Relaxed crystal structures

K3Co2F7 (I4/mmm), relaxed in r2SCAN:
{"group": "I4/mmm", "cell": {"a": 3.986, "c": 21.629}, "sites": [["K", "2a", 0, 0, 0], ["K", "4e", 0, 0, 0.1868], ["Co", "4e", 0, 0, 0.4035], ["F", "2b", 0, 0, 0.5], ["F", "4e", 0, 0, 0.3074], ["F", "8g", 0, 0.5, 0.0956]]}

RbCoF4 (P4/mbm), relaxed in r2SCAN:
{"group": "P4/mbm", "cell": {"a": 5.377, "c": 6.229}, "sites": [["Co", "2a", 0, 0, 0], ["Rb", "2c", 0, 0.5, 0.5], ["F", "4g", 0.19, 0.69, 0], ["F", "4e", 0, 0, 0.2937]]}

RbCo2F7 (P4/mbm), relaxed in r2SCAN:
{"group": "P4/mbm", "cell": {"a": 5.314, "c": 9.994}, "sites": [["Co", "4e", 0, 0, 0.1881], ["Rb", "2c", 0, 0.5, 0.5], ["F", "2a", 0, 0, 0], ["F", "8k", 0.1835, 0.6835, 0.1904], ["F", "4e", 0, 0, 0.3715]]}

CsCo2F7 (P4/mbm), relaxed in r2SCAN:
{"group": "P4/mbm", "cell": {"a": 5.387, "c": 10.18}, "sites": [["Co", "4e", 0, 0, 0.1843], ["Cs", "2c", 0, 0.5, 0.5], ["F", "2a", 0, 0, 0], ["F", "8k", 0.191, 0.691, 0.1864], ["F", "4e", 0, 0, 0.364]]}

KCo2F7 (P21/c), relaxed in r2SCAN:
{"group": "P2_1/c", "cell": {"a": 10.173, "b": 5.256, "c": 5.194, "beta": 90.83}, "sites": [["Co", "4e", 0.1884, 0.0001, 0.0052], ["K", "2d", 0.5, 0, 0.5], ["F", "2a", 0, 0, 0], ["F", "4e", 0.1898, 0.6822, 0.2], ["F", "4e", 0.1895, 0.3181, 0.811], ["F", "4e", 0.3739, 0.0006, 0.0111]]}

K3Co2F9 (P-3m1), relaxed in r2SCAN:
{"group": "P-3m1", "cell": {"a": 5.706, "c": 7.105}, "sites": [["K", "1a", 0, 0, 0], ["K", "2d", "1/3", "2/3", 0.3606], ["Co", "2d", "1/3", "2/3", 0.8365], ["F", "3e", 0.5, 0, 0], ["F", "6i", 0.1755, 0.8245, 0.6987]]}

CsCo2F7 (Pbam), relaxed in r2SCAN:
{"group": "Pbam", "cell": {"a": 5.345, "b": 5.389, "c": 10.465}, "sites": [["Co", "4e", 0, 0, 0.1827], ["Cs", "2d", 0, 0.5, 0.5], ["F", "2a", 0, 0, 0], ["F", "8i", 0.2184, 0.7039, 0.1837], ["F", "4e", 0, 0, 0.3624]]}
